Relaxed crystal structures

PbIn2Se4 (R-3m), relaxed in r2SCAN+rVV10:
{"group": "R-3m", "cell": {"a": 4.035, "c": 39.275}, "sites": [["Pb", "3a", 0, 0, 0], ["In", "6c", 0, 0, 0.4284], ["Se", "6c", 0, 0, 0.2841], ["Se", "6c", 0, 0, 0.1281]]}

CaIn2Se4 (R-3m), relaxed in r2SCAN+rVV10:
{"group": "R-3m", "cell": {"a": 4.02, "c": 38.508}, "sites": [["Ca", "3a", 0, 0, 0], ["In", "6c", 0, 0, 0.4269], ["Se", "6c", 0, 0, 0.2874], ["Se", "6c", 0, 0, 0.1272]]}

TlInSe2 (R3m), relaxed in r2SCAN+rVV10:
{"group": "R3m", "cell": {"a": 4.002, "c": 23.051}, "sites": [["In", "3a", 0, 0, 0], ["Tl", "3a", 0, 0, 0.1683], ["Se", "3a", 0, 0, 0.3998], ["Se", "3a", 0, 0, 0.6003]]}
